Relaxed crystal structures

MnW7Si16O48 (C2), relaxed in r2SCAN+U:
{"group": "C2", "cell": {"a": 10.737, "b": 18.062, "c": 9.699, "beta": 110.27}, "sites": [["Mn", "2a", 0, 0, 0], ["W", "2a", 0, 0.5084, 0], ["W", "2b", 0, 0.2567, 0.5], ["W", "2b", 0, 0.7567, 0.5], ["W", "4c", 0.2481, 0.112, 0.0028], ["W", "4c", 0.2496, 0.3629, 0.5009], ["Si", "4c", 0.0019, 0.3504, 0.8063], ["Si", "4c", 0.002, 0.8542, 0.8025], ["Si", "4c", 0.0032, 0.1013, 0.3004], ["Si", "4c", 0.0058, 0.6003, 0.3081], ["Si", "4c", 0.2434, 0.0186, 0.6949], ["Si", "4c", 0.2438, 0.5192, 0.699], ["Si", "4c", 0.2455, 0.7705, 0.1912], ["Si", "4c", 0.2493, 0.2704, 0.1941], ["O", "4c", 0.0188, 0.4345, 0.8605], ["O", "4c", 0.0196, 0.9386, 0.8394], ["O", "4c", 0.0227, 0.1846, 0.3605], ["O", "4c", 0.0242, 0.6844, 0.3601], ["O", "4c", 0.0556, 0.5938, 0.8758], ["O", "4c", 0.0569, 0.3423, 0.3762], ["O", "4c", 0.0599, 0.8401, 0.3804], ["O", "4c", 0.0612, 0.0995, 0.881], ["O", "4c", 0.1014, 0.5604, 0.6347], ["O", "4c", 0.1033, 0.0605, 0.6407], ["O", "4c", 0.1056, 0.8123, 0.1398], ["O", "4c", 0.1065, 0.3098, 0.1383], ["O", "4c", 0.1408, 0.8083, 0.86], ["O", "4c", 0.1434, 0.3088, 0.8626], ["O", "4c", 0.1457, 0.0612, 0.3506], ["O", "4c", 0.1473, 0.5591, 0.3585], ["O", "4c", 0.1934, 0.276, 0.626], ["O", "4c", 0.1939, 0.776, 0.6239], ["O", "4c", 0.1946, 0.5307, 0.1201], ["O", "4c", 0.2106, 0.0314, 0.1203], ["O", "4c", 0.2265, 0.4355, 0.6408], ["O", "4c", 0.2257, 0.6865, 0.1254], ["O", "4c", 0.2301, 0.9343, 0.644], ["O", "4c", 0.2308, 0.1861, 0.1336]]}

RuW7Si16O48 (C2), relaxed in r2SCAN+U:
{"group": "C2", "cell": {"a": 10.748, "b": 17.986, "c": 9.687, "beta": 110.46}, "sites": [["Ru", "2a", 0, 0, 0], ["W", "2a", 0, 0.4982, 0], ["W", "2b", 0, 0.245, 0.5], ["W", "2b", 0, 0.7484, 0.5], ["W", "4c", 0.2487, 0.0996, 0.0015], ["W", "4c", 0.2487, 0.3512, 0.5009], ["Si", "4c", 0.0024, 0.8428, 0.8087], ["Si", "4c", 0.0029, 0.3389, 0.8079], ["Si", "4c", 0.0058, 0.5911, 0.305], ["Si", "4c", 0.0068, 0.0889, 0.3041], ["Si", "4c", 0.2441, 0.5067, 0.6977], ["Si", "4c", 0.2449, 0.0082, 0.6935], ["Si", "4c", 0.246, 0.7572, 0.192], ["Si", "4c", 0.2491, 0.2589, 0.1931], ["O", "4c", 0.0205, 0.4234, 0.8608], ["O", "4c", 0.0237, 0.675, 0.3622], ["O", "4c", 0.0254, 0.173, 0.3596], ["O", "4c", 0.0255, 0.927, 0.8646], ["O", "4c", 0.0504, 0.585, 0.8771], ["O", "4c", 0.0517, 0.0821, 0.8799], ["O", "4c", 0.0572, 0.3304, 0.3758], ["O", "4c", 0.0566, 0.8344, 0.3752], ["O", "4c", 0.1033, 0.0496, 0.6418], ["O", "4c", 0.1039, 0.5496, 0.6427], ["O", "4c", 0.1063, 0.2986, 0.1376], ["O", "4c", 0.1077, 0.8023, 0.1386], ["O", "4c", 0.1424, 0.7989, 0.8615], ["O", "4c", 0.1432, 0.296, 0.8621], ["O", "4c", 0.1469, 0.0462, 0.3579], ["O", "4c", 0.1473, 0.5492, 0.3616], ["O", "4c", 0.1929, 0.2647, 0.6243], ["O", "4c", 0.1932, 0.7668, 0.6239], ["O", "4c", 0.1951, 0.5172, 0.1221], ["O", "4c", 0.1974, 0.0142, 0.1188], ["O", "4c", 0.2232, 0.6731, 0.1361], ["O", "4c", 0.2246, 0.4227, 0.641], ["O", "4c", 0.2276, 0.9239, 0.6407], ["O", "4c", 0.2347, 0.1738, 0.1393]]}

RuW7Si16O48 (C2), relaxed in HSE06:
{"group": "C2", "cell": {"a": 10.222, "b": 17.041, "c": 9.865, "beta": 108.79}, "sites": [["Ru", "2a", 0, 0, 0], ["W", "2a", 0, 0.4989, 0], ["W", "2b", 0, 0.2484, 0.5], ["W", "2b", 0, 0.7495, 0.5], ["W", "4c", 0.2456, 0.571, 0.0014], ["W", "4c", 0.249, 0.8183, 0.4982], ["Si", "4c", 0.0074, 0.0825, 0.3073], ["Si", "4c", 0.0125, 0.3321, 0.8111], ["Si", "4c", 0.0129, 0.5812, 0.3151], ["Si", "4c", 0.0148, 0.8361, 0.813], ["Si", "4c", 0.2341, 0.7379, 0.1863], ["Si", "4c", 0.236, 0.9851, 0.6856], ["Si", "4c", 0.2384, 0.2361, 0.1884], ["Si", "4c", 0.2418, 0.4852, 0.6956], ["O", "4c", 0.0337, 0.1691, 0.3751], ["O", "4c", 0.035, 0.668, 0.3771], ["O", "4c", 0.0358, 0.4189, 0.8777], ["O", "4c", 0.0368, 0.9237, 0.8623], ["O", "4c", 0.0423, 0.5788, 0.8648], ["O", "4c", 0.0424, 0.8279, 0.3663], ["O", "4c", 0.0426, 0.3306, 0.3666], ["O", "4c", 0.0578, 0.0838, 0.8688], ["O", "4c", 0.0979, 0.7892, 0.1361], ["O", "4c", 0.1003, 0.0375, 0.633], ["O", "4c", 0.0996, 0.2865, 0.1377], ["O", "4c", 0.1012, 0.5343, 0.6392], ["O", "4c", 0.1475, 0.0334, 0.3528], ["O", "4c", 0.1502, 0.2806, 0.8634], ["O", "4c", 0.1502, 0.5299, 0.365], ["O", "4c", 0.1499, 0.7817, 0.8627], ["O", "4c", 0.2049, 0.4898, 0.136], ["O", "4c", 0.2056, 0.6508, 0.1157], ["O", "4c", 0.2072, 0.738, 0.6335], ["O", "4c", 0.2081, 0.237, 0.6361], ["O", "4c", 0.2113, 0.9919, 0.1247], ["O", "4c", 0.2144, 0.8982, 0.6221], ["O", "4c", 0.2182, 0.149, 0.1248], ["O", "4c", 0.2208, 0.3983, 0.6313]]}

SnW7Si16O48 (C2), relaxed in r2SCAN+U:
{"group": "C2", "cell": {"a": 10.741, "b": 18.154, "c": 9.72, "beta": 110.56}, "sites": [["Sn", "2a", 0, 0, 0], ["W", "2a", 0, 0.5024, 0], ["W", "2b", 0, 0.2514, 0.5], ["W", "2b", 0, 0.7522, 0.5], ["W", "4c", 0.2491, 0.3579, 0.4993], ["W", "4c", 0.2494, 0.6083, 0.9983], ["Si", "4c", 0.0021, 0.3457, 0.8071], ["Si", "4c", 0.002, 0.8474, 0.8044], ["Si", "4c", 0.0026, 0.0955, 0.3051], ["Si", "4c", 0.0034, 0.5958, 0.3068], ["Si", "4c", 0.2464, 0.5139, 0.6942], ["Si", "4c", 0.2473, 0.0142, 0.6943], ["Si", "4c", 0.2468, 0.7652, 0.1925], ["Si", "4c", 0.2485, 0.265, 0.1933], ["O", "4c", 0.0201, 0.4295, 0.8598], ["O", "4c", 0.0209, 0.1792, 0.3587], ["O", "4c", 0.0219, 0.6794, 0.3606], ["O", "4c", 0.0231, 0.9321, 0.8521], ["O", "4c", 0.056, 0.5878, 0.8763], ["O", "4c", 0.0572, 0.3366, 0.3758], ["O", "4c", 0.0575, 0.8375, 0.3779], ["O", "4c", 0.0581, 0.0866, 0.8791], ["O", "4c", 0.1064, 0.0562, 0.64], ["O", "4c", 0.1058, 0.5562, 0.6388], ["O", "4c", 0.107, 0.3061, 0.1382], ["O", "4c", 0.1078, 0.8096, 0.1395], ["O", "4c", 0.142, 0.8043, 0.8608], ["O", "4c", 0.1433, 0.3042, 0.862], ["O", "4c", 0.1436, 0.0538, 0.3587], ["O", "4c", 0.1442, 0.5538, 0.3613], ["O", "4c", 0.1924, 0.2729, 0.6241], ["O", "4c", 0.1929, 0.5233, 0.1228], ["O", "4c", 0.1927, 0.773, 0.6239], ["O", "4c", 0.1963, 0.0211, 0.1233], ["O", "4c", 0.2258, 0.682, 0.1371], ["O", "4c", 0.2273, 0.4307, 0.6375], ["O", "4c", 0.2286, 0.9305, 0.6412], ["O", "4c", 0.2302, 0.181, 0.1403]]}

GeW7Si16O48 (C2), relaxed in r2SCAN+U:
{"group": "C2", "cell": {"a": 10.728, "b": 17.973, "c": 9.68, "beta": 110.75}, "sites": [["Ge", "2a", 0, 0, 0], ["W", "2a", 0, 0.5065, 0], ["W", "2b", 0, 0.2524, 0.5], ["W", "2b", 0, 0.7569, 0.5], ["W", "4c", 0.2435, 0.1082, 0.9999], ["W", "4c", 0.2483, 0.3594, 0.5006], ["Si", "4c", 0.0012, 0.5991, 0.3023], ["Si", "4c", 0.0027, 0.8524, 0.809], ["Si", "4c", 0.0049, 0.0964, 0.3042], ["Si", "4c", 0.0045, 0.3478, 0.8082], ["Si", "4c", 0.2448, 0.7654, 0.1915], ["Si", "4c", 0.2473, 0.0171, 0.6932], ["Si", "4c", 0.248, 0.2685, 0.1912], ["Si", "4c", 0.2497, 0.0138, 0.2998], ["O", "4c", 0.0194, 0.6829, 0.3605], ["O", "4c", 0.0234, 0.4323, 0.8608], ["O", "4c", 0.0231, 0.9373, 0.8661], ["O", "4c", 0.0241, 0.1811, 0.3567], ["O", "4c", 0.0524, 0.0858, 0.8807], ["O", "4c", 0.0554, 0.8438, 0.3747], ["O", "4c", 0.0562, 0.3385, 0.3758], ["O", "4c", 0.0558, 0.593, 0.8804], ["O", "4c", 0.105, 0.3084, 0.1366], ["O", "4c", 0.1057, 0.059, 0.6404], ["O", "4c", 0.1068, 0.8117, 0.1382], ["O", "4c", 0.1103, 0.5572, 0.6488], ["O", "4c", 0.143, 0.5571, 0.3603], ["O", "4c", 0.1442, 0.81, 0.8629], ["O", "4c", 0.145, 0.0531, 0.3619], ["O", "4c", 0.1445, 0.3043, 0.8627], ["O", "4c", 0.1811, 0.021, 0.1152], ["O", "4c", 0.1935, 0.2729, 0.624], ["O", "4c", 0.1933, 0.7759, 0.6249], ["O", "4c", 0.1948, 0.5251, 0.1225], ["O", "4c", 0.2215, 0.6816, 0.1368], ["O", "4c", 0.2273, 0.4298, 0.6442], ["O", "4c", 0.2281, 0.9328, 0.6397], ["O", "4c", 0.2319, 0.1833, 0.1382]]}

TiW7Si16O48 (C2), relaxed in r2SCAN+U:
{"group": "C2", "cell": {"a": 10.732, "b": 18.077, "c": 9.712, "beta": 110.57}, "sites": [["Ti", "2a", 0, 0, 0], ["W", "2a", 0, 0.5064, 0], ["W", "2b", 0, 0.2537, 0.5], ["W", "2b", 0, 0.7561, 0.5], ["W", "4c", 0.2458, 0.1096, 0.0005], ["W", "4c", 0.2478, 0.3608, 0.4995], ["Si", "4c", 0.0009, 0.85, 0.8051], ["Si", "4c", 0.0017, 0.5991, 0.3046], ["Si", "4c", 0.0031, 0.0982, 0.3042], ["Si", "4c", 0.0036, 0.3488, 0.8078], ["Si", "4c", 0.2475, 0.0176, 0.6939], ["Si", "4c", 0.247, 0.7661, 0.1932], ["Si", "4c", 0.2481, 0.2688, 0.1925], ["Si", "4c", 0.2488, 0.5164, 0.697], ["O", "4c", 0.0171, 0.9348, 0.8642], ["O", "4c", 0.0201, 0.683, 0.3602], ["O", "4c", 0.0223, 0.1822, 0.358], ["O", "4c", 0.0224, 0.4328, 0.8606], ["O", "4c", 0.0552, 0.0883, 0.8787], ["O", "4c", 0.0564, 0.8426, 0.3768], ["O", "4c", 0.0567, 0.3396, 0.3756], ["O", "4c", 0.0569, 0.5915, 0.8777], ["O", "4c", 0.1061, 0.0594, 0.6401], ["O", "4c", 0.1057, 0.3091, 0.1376], ["O", "4c", 0.107, 0.81, 0.1396], ["O", "4c", 0.1076, 0.5584, 0.642], ["O", "4c", 0.1433, 0.5574, 0.3604], ["O", "4c", 0.1442, 0.056, 0.3612], ["O", "4c", 0.1441, 0.3061, 0.8618], ["O", "4c", 0.1442, 0.8107, 0.8618], ["O", "4c", 0.1879, 0.0235, 0.1206], ["O", "4c", 0.1927, 0.2747, 0.6236], ["O", "4c", 0.1929, 0.7767, 0.6243], ["O", "4c", 0.194, 0.5257, 0.1227], ["O", "4c", 0.2259, 0.6826, 0.1387], ["O", "4c", 0.2281, 0.9336, 0.6408], ["O", "4c", 0.2295, 0.4325, 0.6411], ["O", "4c", 0.2327, 0.1846, 0.1392]]}

W7MoSi16O48 (C2), relaxed in r2SCAN+U:
{"group": "C2", "cell": {"a": 10.745, "b": 18.177, "c": 9.723, "beta": 110.67}, "sites": [["W", "2a", 0, 0, 0], ["W", "2a", 0, 0.4999, 0], ["W", "2b", 0, 0.2502, 0.5], ["W", "4c", 0.2493, 0.8558, 0.4999], ["W", "4c", 0.2499, 0.1061, 0.9999], ["Mo", "2b", 0, 0.7491, 0.5], ["Si", "4c", 0.0024, 0.0936, 0.307], ["Si", "4c", 0.0021, 0.3437, 0.8062], ["Si", "4c", 0.0019, 0.5938, 0.3065], ["Si", "4c", 0.002, 0.8437, 0.8066], ["Si", "4c", 0.248, 0.0126, 0.6931], ["Si", "4c", 0.2482, 0.2624, 0.1937], ["Si", "4c", 0.2476, 0.5121, 0.6932], ["Si", "4c", 0.2478, 0.7624, 0.1932], ["O", "4c", 0.0211, 0.1771, 0.3607], ["O", "4c", 0.021, 0.4272, 0.8604], ["O", "4c", 0.0207, 0.6777, 0.3597], ["O", "4c", 0.021, 0.9273, 0.8602], ["O", "4c", 0.0573, 0.0851, 0.8761], ["O", "4c", 0.0569, 0.3353, 0.3766], ["O", "4c", 0.0574, 0.5851, 0.8764], ["O", "4c", 0.0578, 0.835, 0.3763], ["O", "4c", 0.1066, 0.0539, 0.6385], ["O", "4c", 0.1071, 0.3041, 0.1395], ["O", "4c", 0.107, 0.5546, 0.6387], ["O", "4c", 0.1068, 0.8043, 0.1384], ["O", "4c", 0.1432, 0.0515, 0.3614], ["O", "4c", 0.1431, 0.3017, 0.8614], ["O", "4c", 0.1433, 0.5524, 0.3615], ["O", "4c", 0.1431, 0.8019, 0.8611], ["O", "4c", 0.1918, 0.771, 0.623], ["O", "4c", 0.1927, 0.0209, 0.1237], ["O", "4c", 0.1929, 0.271, 0.6237], ["O", "4c", 0.1926, 0.521, 0.1239], ["O", "4c", 0.2276, 0.4287, 0.6395], ["O", "4c", 0.2293, 0.1788, 0.1399], ["O", "4c", 0.2289, 0.6788, 0.1398], ["O", "4c", 0.2304, 0.929, 0.6392]]}

HfW7Si16O48 (C2), relaxed in r2SCAN+U:
{"group": "C2", "cell": {"a": 10.743, "b": 18.202, "c": 9.736, "beta": 110.46}, "sites": [["Hf", "2a", 0, 0, 0], ["W", "2a", 0, 0.5029, 0], ["W", "2b", 0, 0.2528, 0.5], ["W", "2b", 0, 0.7527, 0.5], ["W", "4c", 0.2484, 0.6092, 0.9988], ["W", "4c", 0.2488, 0.3594, 0.4991], ["Si", "4c", 0.0011, 0.846, 0.8027], ["Si", "4c", 0.0017, 0.0972, 0.3046], ["Si", "4c", 0.0019, 0.3467, 0.8069], ["Si", "4c", 0.0034, 0.5968, 0.3074], ["Si", "4c", 0.2458, 0.516, 0.6933], ["Si", "4c", 0.2474, 0.0153, 0.6941], ["Si", "4c", 0.2482, 0.2653, 0.1941], ["Si", "4c", 0.2482, 0.7655, 0.1937], ["O", "4c", 0.0181, 0.9302, 0.8549], ["O", "4c", 0.0202, 0.1805, 0.3595], ["O", "4c", 0.0203, 0.4302, 0.8601], ["O", "4c", 0.0221, 0.6804, 0.3602], ["O", "4c", 0.0564, 0.5881, 0.8753], ["O", "4c", 0.0574, 0.338, 0.3759], ["O", "4c", 0.0582, 0.8377, 0.3788], ["O", "4c", 0.0587, 0.0887, 0.8779], ["O", "4c", 0.1048, 0.5576, 0.6362], ["O", "4c", 0.1065, 0.057, 0.6402], ["O", "4c", 0.1072, 0.3071, 0.139], ["O", "4c", 0.1073, 0.8076, 0.1403], ["O", "4c", 0.1431, 0.0558, 0.3582], ["O", "4c", 0.1431, 0.3052, 0.8612], ["O", "4c", 0.1426, 0.8053, 0.8601], ["O", "4c", 0.1443, 0.555, 0.3613], ["O", "4c", 0.1922, 0.2741, 0.6237], ["O", "4c", 0.1924, 0.5239, 0.1232], ["O", "4c", 0.1926, 0.774, 0.6233], ["O", "4c", 0.1979, 0.0233, 0.1252], ["O", "4c", 0.2283, 0.4327, 0.6369], ["O", "4c", 0.2286, 0.6823, 0.1384], ["O", "4c", 0.2288, 0.9318, 0.6411], ["O", "4c", 0.2301, 0.182, 0.1411]]}

ZrW7Si16O48 (C2), relaxed in r2SCAN+U:
{"group": "C2", "cell": {"a": 10.743, "b": 18.219, "c": 9.741, "beta": 110.44}, "sites": [["Zr", "2a", 0, 0, 0], ["W", "2a", 0, 0.5037, 0], ["W", "2b", 0, 0.2537, 0.5], ["W", "2b", 0, 0.7531, 0.5], ["W", "4c", 0.2482, 0.61, 0.9986], ["W", "4c", 0.2487, 0.3603, 0.4988], ["Si", "4c", 0.0014, 0.0982, 0.3046], ["Si", "4c", 0.0008, 0.8462, 0.8019], ["Si", "4c", 0.0018, 0.3474, 0.8069], ["Si", "4c", 0.0036, 0.5974, 0.3075], ["Si", "4c", 0.2456, 0.517, 0.6928], ["Si", "4c", 0.2474, 0.0159, 0.6943], ["Si", "4c", 0.2482, 0.2659, 0.1944], ["Si", "4c", 0.2484, 0.7662, 0.1938], ["O", "4c", 0.018, 0.9304, 0.8535], ["O", "4c", 0.0201, 0.1814, 0.3598], ["O", "4c", 0.0201, 0.4308, 0.8603], ["O", "4c", 0.0224, 0.681, 0.3603], ["O", "4c", 0.0562, 0.5888, 0.8751], ["O", "4c", 0.0575, 0.3388, 0.3758], ["O", "4c", 0.0584, 0.8381, 0.3793], ["O", "4c", 0.0594, 0.09, 0.8777], ["O", "4c", 0.1045, 0.5584, 0.6357], ["O", "4c", 0.1065, 0.0578, 0.6401], ["O", "4c", 0.1074, 0.3077, 0.1391], ["O", "4c", 0.1075, 0.8083, 0.1405], ["O", "4c", 0.1424, 0.8056, 0.8598], ["O", "4c", 0.1428, 0.0568, 0.3578], ["O", "4c", 0.143, 0.306, 0.8611], ["O", "4c", 0.1444, 0.5556, 0.3613], ["O", "4c", 0.192, 0.275, 0.6237], ["O", "4c", 0.1924, 0.5247, 0.1231], ["O", "4c", 0.1926, 0.7747, 0.6232], ["O", "4c", 0.1992, 0.0242, 0.1258], ["O", "4c", 0.2287, 0.4337, 0.6362], ["O", "4c", 0.2285, 0.6832, 0.1383], ["O", "4c", 0.2285, 0.9325, 0.6414], ["O", "4c", 0.2303, 0.1826, 0.1414]]}
